Relaxed structures from a DFT study of one Ni atom on free-standing monolayer 1H-WS2 with one S vacancy in the upper face

They can include metastable forms and reference structures, such as a clean host or a free molecule. Learned potentials proposed many of the starting structures, and made any amorphous part.

A slab (NiS53W27, net moment 2 μB), relaxed in r2SCAN+rVV10:
81
Lattice="14.2655 8.2362 0 -14.2655 8.2362 0 0 0 17" pbc="T T F"
Ni -1.642 0.947 6.404
S -14.214 8.206 7.248
S -1.591 2.816 7.339
S 11.03 8.205 7.339
S -4.764 2.749 7.438
S 1.607 2.736 7.392
S -9.509 5.489 7.444
S 0.009 5.51 7.439
S -11.094 8.257 7.402
S -4.768 13.708 7.439
S -1.567 13.712 7.392
S 1.567 13.714 7.401
S -6.342 5.495 7.463
S -3.178 5.499 7.455
S 3.175 5.492 7.46
S 6.336 5.489 7.466
S -7.927 8.24 7.461
S -4.758 8.238 7.473
S -1.587 8.239 7.466
S 1.588 8.241 7.468
S 4.751 8.236 7.473
S 7.913 8.238 7.455
S -9.503 10.983 7.455
S -6.343 10.975 7.468
S -3.169 10.976 7.459
S 0.001 10.973 7.455
S 3.165 10.98 7.461
S 6.334 10.98 7.463
W -1.504 0.867 8.901
W 1.516 0.882 8.904
W -0.006 14.718 8.904
W -3.171 3.643 8.994
W 0.014 3.637 8.956
W 3.163 3.644 9.004
W -6.34 3.659 9.017
W 6.338 3.658 9.028
W -11.126 6.423 8.968
W -7.936 6.409 9.02
W -4.755 6.403 9.03
W -1.583 6.397 9.016
W 1.586 6.401 9.021
W 4.753 6.402 9.032
W 7.933 6.407 9.015
W -6.347 9.149 9.034
W -9.531 9.152 9.01
W -3.169 9.154 9.032
W 0 9.153 9.028
W 3.167 9.157 9.034
W 6.342 9.152 9.03
W 9.524 9.159 8.994
W -4.751 11.897 9.021
W -1.575 11.91 9.004
W 1.573 11.913 9.01
W 4.746 11.904 9.02
W -3.143 14.64 8.956
S -1.532 2.651 10.492
S 1.534 2.661 10.517
S -11.201 8.238 10.523
S 11.202 8.236 10.492
S -1.539 13.813 10.517
S 1.531 13.816 10.523
S -4.738 2.734 10.568
S 4.737 2.737 10.581
S 0.001 5.449 10.559
S -9.551 5.513 10.563
S -6.349 5.487 10.585
S -3.158 5.463 10.577
S 3.159 5.467 10.584
S 6.349 5.492 10.588
S 9.546 5.51 10.559
S -7.953 8.235 10.586
S -4.756 8.234 10.596
S -1.583 8.226 10.589
S 1.582 8.231 10.592
S 4.756 8.237 10.596
S 7.954 8.238 10.576
S -6.338 10.985 10.592
S -3.156 11.002 10.584
S -0.002 11.001 10.581
S 3.157 11.005 10.586
S 6.338 10.989 10.585

A slab (NiS53W27, net moment 2 μB), relaxed in r2SCAN+rVV10:
81
Lattice="14.2655 8.2362 0 -14.2655 8.2362 0 0 0 17" pbc="T T F"
Ni -0.001 1.883 6.555
S -0.001 16.331 6.996
S -1.756 2.774 7.112
S 1.754 2.774 7.111
S -0.001 5.523 7.232
S -11.068 8.236 7.196
S 11.066 8.237 7.196
S -1.575 13.692 7.232
S 1.573 13.692 7.232
S -6.35 5.496 7.314
S -3.203 5.512 7.286
S 3.2 5.512 7.286
S 6.348 5.496 7.314
S -7.918 8.239 7.303
S -4.763 8.243 7.321
S -1.593 8.246 7.3
S 1.591 8.246 7.3
S 4.761 8.243 7.321
S 7.916 8.239 7.303
S -9.465 10.991 7.291
S -6.331 10.981 7.317
S -3.17 10.975 7.307
S -0.001 10.969 7.296
S 3.168 10.975 7.307
S 6.329 10.981 7.317
S 9.463 10.991 7.291
S -4.767 13.716 7.285
S 4.765 13.716 7.285
W -0.001 3.631 8.703
W -12.733 9.097 8.655
W 12.731 9.097 8.655
W -0.001 14.705 8.727
W -3.194 3.659 8.828
W 3.192 3.659 8.828
W -1.588 6.395 8.835
W 1.586 6.395 8.835
W -9.531 9.152 8.835
W 9.529 9.152 8.836
W -3.142 14.656 8.792
W 3.14 14.656 8.792
W -7.94 6.412 8.867
W -4.763 6.408 8.876
W 4.761 6.408 8.876
W 7.938 6.412 8.867
W -0.001 9.148 8.864
W -6.347 9.154 8.883
W -3.169 9.153 8.877
W 3.167 9.153 8.877
W 6.345 9.154 8.883
W -7.913 11.9 8.876
W -4.744 11.903 8.871
W -1.574 11.904 8.85
W 1.572 11.904 8.85
W 4.742 11.902 8.871
W 7.911 11.9 8.876
S -1.523 2.648 10.256
S 1.521 2.648 10.256
S -0.001 5.412 10.349
S -11.23 8.248 10.326
S 11.228 8.248 10.327
S -4.74 2.736 10.414
S 4.738 2.736 10.414
S -9.562 5.521 10.405
S -6.355 5.497 10.439
S -3.155 5.468 10.412
S 3.153 5.468 10.412
S 6.353 5.497 10.439
S 9.56 5.521 10.405
S -7.965 8.243 10.427
S -4.757 8.237 10.445
S -1.579 8.212 10.422
S 1.577 8.212 10.422
S 4.754 8.237 10.445
S 7.963 8.243 10.428
S -6.331 10.99 10.443
S -3.152 11 10.433
S -0.001 10.991 10.424
S 3.15 11 10.433
S 6.328 10.99 10.443
S -1.532 13.819 10.35
S 1.53 13.819 10.35

A slab (NiS53W27, net moment 2 μB), relaxed in r2SCAN+rVV10:
81
Lattice="14.2655 8.2362 0 -14.2655 8.2362 0 0 0 17" pbc="T T F"
S -0.001 0 6.868
S -1.597 2.754 6.906
S 1.594 2.754 6.906
S -11.084 8.241 6.906
S 11.081 8.241 6.906
S -1.589 13.713 6.906
S 1.587 13.713 6.906
S -4.759 2.747 6.958
S 4.757 2.747 6.958
S -9.504 5.486 6.952
S -6.339 5.491 6.966
S -3.174 5.492 6.962
S -0.001 5.499 6.952
S 3.172 5.492 6.962
S 6.336 5.491 6.966
S 9.501 5.486 6.952
S -7.924 8.238 6.962
S -4.756 8.236 6.972
S -1.588 8.238 6.966
S 1.585 8.238 6.966
S 4.754 8.236 6.972
S 7.922 8.238 6.962
S -6.342 10.979 6.966
S -3.171 10.978 6.962
S -0.001 10.978 6.958
S 3.169 10.978 6.962
S 6.34 10.979 6.966
W -1.567 0.903 8.435
W 1.565 0.904 8.436
W -0.001 14.664 8.435
W -0.001 3.64 8.485
W -6.34 3.66 8.527
W -3.163 3.65 8.512
W 3.161 3.65 8.513
W 6.338 3.66 8.528
W -11.114 6.416 8.485
W -7.929 6.407 8.524
W -4.754 6.402 8.532
W -1.586 6.402 8.524
W 1.584 6.402 8.524
W 4.752 6.402 8.532
W 7.927 6.407 8.523
W 11.112 6.416 8.485
W -9.524 9.149 8.513
W 9.522 9.149 8.512
W -6.345 9.151 8.532
W -3.169 9.154 8.532
W -0.001 9.152 8.528
W 3.167 9.154 8.532
W 6.343 9.151 8.532
W -4.753 11.898 8.523
W -1.582 11.908 8.513
W 1.58 11.908 8.513
W 4.751 11.898 8.524
S -1.549 2.686 10.044
S 1.547 2.686 10.045
S -11.167 8.233 10.045
S 11.164 8.233 10.044
S -1.554 13.789 10.045
S 1.551 13.789 10.045
S -4.745 2.738 10.08
S 4.743 2.739 10.081
S -9.535 5.504 10.071
S -6.345 5.49 10.091
S -3.163 5.475 10.087
S -0.001 5.464 10.071
S 3.161 5.475 10.087
S 6.343 5.49 10.091
S 9.532 5.504 10.07
S -7.944 8.236 10.087
S -4.756 8.236 10.095
S -1.584 8.232 10.091
S 1.581 8.232 10.091
S 4.754 8.236 10.095
S 7.942 8.236 10.086
Ni 14.264 8.235 10.132
S -6.339 10.985 10.091
S -3.162 10.996 10.087
S -0.001 10.994 10.081
S 3.16 10.996 10.087
S 6.337 10.985 10.091

A slab (NiS53W27, net moment 2 μB), relaxed in r2SCAN+rVV10:
81
Lattice="14.2655 8.2362 0 -14.2655 8.2362 0 0 0 17" pbc="T T F"
S -13.711 7.917 5.806
Ni -0.332 0.192 7.538
S -4.741 2.736 8.04
S 1.547 2.678 8.008
S 4.744 2.746 8.022
S -9.529 5.501 8.004
S -6.342 5.49 8.025
S -3.162 5.46 8.037
S -0.004 5.465 8.037
S 3.16 5.473 8.028
S 6.343 5.495 8.032
S 9.53 5.506 8.037
S -7.947 8.244 8.018
S -4.756 8.236 8.031
S -1.588 8.23 8.032
S 1.58 8.233 8.029
S 4.754 8.236 8.031
S 7.955 8.243 8.037
S -11.172 8.267 7.995
S -6.34 10.986 8.029
S -3.161 10.999 8.028
S -0.007 10.99 8.022
S 3.151 10.996 8.018
S 6.339 10.982 8.025
S -1.546 13.792 8.008
S 1.519 13.777 7.995
S -1.535 2.627 8.055
S 11.221 8.25 8.055
W 1.429 0.839 9.519
W -11.148 6.436 9.54
W -0.013 14.815 9.519
W -3.153 3.626 9.605
W 0.001 3.614 9.597
W 3.148 3.628 9.582
W -6.341 3.66 9.589
W 6.333 3.66 9.589
W -7.945 6.412 9.575
W -4.754 6.398 9.59
W -1.585 6.392 9.595
W 1.58 6.394 9.591
W 4.747 6.399 9.592
W 7.936 6.412 9.596
W -9.551 9.154 9.576
W -6.354 9.151 9.587
W -3.169 9.161 9.592
W -0.003 9.156 9.589
W 3.163 9.162 9.587
W 6.347 9.153 9.59
W 9.547 9.152 9.605
W -4.748 11.905 9.591
W -1.569 11.931 9.582
W 1.561 11.929 9.576
W 4.739 11.909 9.575
W -3.13 14.663 9.598
W -1.478 0.853 9.671
S 1.542 2.625 11.126
S 4.736 2.735 11.145
S -9.555 5.516 11.12
S -6.356 5.496 11.145
S 3.157 5.463 11.15
S -11.222 8.245 11.103
S -7.961 8.237 11.141
S -4.761 8.237 11.148
S 1.583 8.237 11.149
S 4.75 8.24 11.148
S -6.343 10.982 11.15
S -0.001 11.002 11.145
S 3.151 11.011 11.141
S 6.327 10.991 11.145
S -1.503 13.823 11.126
S 1.513 13.832 11.103
S -4.753 2.743 11.16
S -1.543 2.697 11.194
S -3.169 5.472 11.156
S 0.002 5.469 11.152
S 6.339 5.491 11.153
S -1.587 8.236 11.152
S 7.941 8.243 11.156
S 11.157 8.222 11.194
S -3.154 11.005 11.15
S -4.736 13.735 11.153

A slab (NiS53W27, net moment 2 μB), relaxed in r2SCAN+rVV10:
81
Lattice="14.2655 8.2362 0 -14.2655 8.2362 0 0 0 17" pbc="T T F"
Ni -0.001 14.588 6.404
S -0.001 0.069 7.248
S -1.644 13.695 7.339
S 1.643 13.695 7.339
S -1.606 2.745 7.402
S 1.604 2.745 7.402
S -9.489 5.498 7.439
S -0.001 5.502 7.444
S 9.487 5.498 7.439
S -11.093 8.269 7.392
S 11.091 8.269 7.392
S -0.001 10.981 7.439
S -4.762 2.76 7.455
S 4.76 2.76 7.455
S -6.335 5.5 7.468
S -3.174 5.496 7.461
S 3.172 5.497 7.461
S 6.333 5.5 7.468
S -7.923 8.249 7.46
S -4.757 8.242 7.473
S -1.59 8.241 7.463
S 1.588 8.241 7.463
S 4.755 8.242 7.473
S 7.92 8.249 7.46
S -6.344 10.988 7.466
S -3.175 10.979 7.455
S 3.173 10.979 7.455
S 6.342 10.988 7.466
W -1.523 0.881 8.904
W 1.521 0.881 8.904
W -0.001 14.745 8.901
W -0.001 3.634 8.969
W -6.339 3.668 9.028
W -3.162 3.652 9.01
W 3.16 3.652 9.01
W 6.337 3.668 9.028
W -11.109 6.439 8.956
W -7.929 6.418 9.021
W -4.752 6.41 9.034
W -1.584 6.404 9.02
W 1.582 6.404 9.02
W 4.75 6.41 9.034
W 7.927 6.418 9.021
W 11.107 6.439 8.956
W -9.529 9.163 9.004
W -6.345 9.16 9.032
W -3.17 9.162 9.03
W -0.001 9.161 9.017
W 3.168 9.162 9.03
W 6.343 9.16 9.032
W 9.527 9.162 9.004
W -4.751 11.912 9.015
W -1.572 11.914 8.994
W 1.57 11.914 8.994
W 4.749 11.912 9.015
S -1.536 2.663 10.523
S 1.533 2.663 10.523
S -11.195 8.243 10.517
S 11.193 8.242 10.517
S -1.532 13.829 10.492
S 1.53 13.829 10.492
S -4.74 2.743 10.581
S 4.738 2.743 10.581
S -9.547 5.521 10.559
S -6.347 5.5 10.592
S -3.157 5.476 10.586
S -0.001 5.454 10.563
S 3.155 5.476 10.586
S 6.344 5.5 10.592
S 9.545 5.521 10.559
S -7.952 8.247 10.584
S -4.755 8.245 10.596
S -1.58 8.239 10.585
S 1.578 8.24 10.585
S 4.753 8.246 10.596
S 7.95 8.247 10.584
S -6.335 10.998 10.589
S -3.155 11.014 10.577
S -0.001 11.011 10.568
S 3.152 11.014 10.577
S 6.333 10.998 10.589

A slab (NiS53W27), relaxed in r2SCAN+rVV10:
81
Lattice="14.2655 8.2362 0 -14.2655 8.2362 0 0 0 17" pbc="T T F"
S -13.709 7.93 5.805
Ni -0.335 0.194 7.538
S -4.744 2.737 8.041
S 1.545 2.68 8.009
S 4.741 2.748 8.024
S -9.533 5.503 8.005
S -6.345 5.492 8.026
S -3.165 5.462 8.038
S -0.007 5.467 8.038
S 3.157 5.474 8.029
S 6.34 5.497 8.033
S 9.526 5.507 8.038
S -7.95 8.246 8.019
S -4.759 8.238 8.032
S -1.592 8.231 8.033
S 1.577 8.234 8.03
S 4.751 8.237 8.032
S 7.952 8.244 8.038
S -11.175 8.269 7.996
S -6.343 10.987 8.03
S -3.164 11 8.029
S -0.01 10.991 8.023
S 3.148 10.997 8.019
S 6.336 10.984 8.026
S -1.549 13.794 8.009
S 1.515 13.779 7.996
S -1.538 2.629 8.056
S 11.218 8.252 8.056
W 1.426 0.84 9.52
W -11.151 6.437 9.541
W -0.016 14.816 9.521
W -3.156 3.628 9.606
W -0.002 3.615 9.598
W 3.145 3.63 9.583
W -6.344 3.661 9.59
W 6.33 3.661 9.59
W -7.948 6.413 9.576
W -4.757 6.4 9.591
W -1.589 6.394 9.596
W 1.577 6.396 9.592
W 4.744 6.401 9.593
W 7.933 6.413 9.597
W 11.132 6.429 9.598
W -9.554 9.156 9.577
W -6.357 9.152 9.588
W -3.172 9.162 9.592
W -0.007 9.158 9.59
W 3.16 9.164 9.588
W 6.343 9.155 9.591
W 9.544 9.154 9.606
W -4.751 11.906 9.592
W -1.572 11.932 9.583
W 1.558 11.931 9.576
W 4.736 11.911 9.576
W -1.481 0.854 9.672
S 1.539 2.626 11.127
S 4.733 2.736 11.146
S -9.559 5.517 11.121
S -6.359 5.497 11.146
S -11.226 8.246 11.104
S -7.964 8.238 11.142
S -4.764 8.239 11.149
S 4.747 8.241 11.149
S -0.004 11.004 11.146
S 3.148 11.013 11.142
S 6.324 10.993 11.146
S -1.506 13.824 11.127
S 1.51 13.833 11.104
S -4.756 2.744 11.161
S -1.546 2.699 11.195
S -3.172 5.474 11.157
S -0.001 5.47 11.153
S 3.154 5.465 11.151
S 6.336 5.493 11.154
S 9.527 5.5 11.154
S -1.589 8.237 11.153
S 1.58 8.239 11.15
S 7.938 8.245 11.157
S 11.154 8.224 11.195
S -6.346 10.983 11.151
S -3.157 11.007 11.151

A slab (NiS53W27), relaxed in r2SCAN+rVV10:
81
Lattice="14.2655 8.2362 0 -14.2655 8.2362 0 0 0 17" pbc="T T F"
S -0.543 16.15 5.804
Ni -13.927 8.428 7.538
S -4.744 2.744 8.023
S -1.546 2.676 8.009
S -9.529 5.505 8.038
S -6.343 5.494 8.033
S -3.159 5.471 8.029
S 0.005 5.463 8.038
S 3.162 5.459 8.038
S 6.342 5.489 8.026
S -7.955 8.241 8.038
S -4.753 8.234 8.032
S -1.58 8.231 8.03
S 1.589 8.228 8.033
S 4.756 8.235 8.032
S 7.948 8.242 8.02
S 11.172 8.265 7.997
S -9.524 10.971 8.041
S -6.338 10.981 8.026
S -3.151 10.994 8.02
S 0.007 10.988 8.024
S 3.161 10.997 8.03
S 6.341 10.984 8.03
S -4.736 13.735 8.005
S -1.519 13.774 7.997
S 1.547 13.791 8.009
S 1.536 2.626 8.057
S -11.222 8.249 8.056
W -1.428 0.837 9.52
W -3.117 14.67 9.541
W 0.013 14.812 9.52
W -3.147 3.626 9.583
W 0 3.612 9.598
W 3.154 3.625 9.607
W -6.333 3.658 9.59
W -7.936 6.41 9.597
W -4.746 6.397 9.593
W -1.58 6.393 9.592
W 1.586 6.391 9.597
W 4.755 6.397 9.591
W 7.945 6.41 9.577
W 6.354 9.149 9.588
W -9.547 9.151 9.607
W -6.346 9.151 9.591
W -3.162 9.16 9.588
W 0.004 9.155 9.59
W 3.169 9.159 9.593
W 9.551 9.153 9.577
W -7.924 11.895 9.59
W -4.739 11.908 9.577
W -1.561 11.927 9.577
W 1.569 11.929 9.583
W 4.749 11.904 9.592
W 3.13 14.662 9.598
W -12.787 9.087 9.674
S -1.542 2.622 11.127
S -4.736 2.733 11.146
S 6.356 5.494 11.146
S -4.75 8.237 11.149
S 4.761 8.236 11.15
S 7.961 8.235 11.142
S 11.223 8.243 11.104
S -6.326 10.99 11.146
S -3.151 11.009 11.142
S 0.001 11 11.147
S -4.71 13.75 11.122
S -1.513 13.83 11.104
S 1.503 13.822 11.127
S 1.544 2.696 11.196
S -6.339 5.489 11.153
S -3.156 5.461 11.151
S -0.002 5.467 11.154
S 3.169 5.471 11.158
S -11.156 8.221 11.196
S -7.94 8.241 11.157
S -1.582 8.235 11.151
S 1.587 8.234 11.154
S -9.512 10.978 11.162
S 3.154 11.004 11.151
S 6.343 10.98 11.151
S 4.736 13.733 11.154
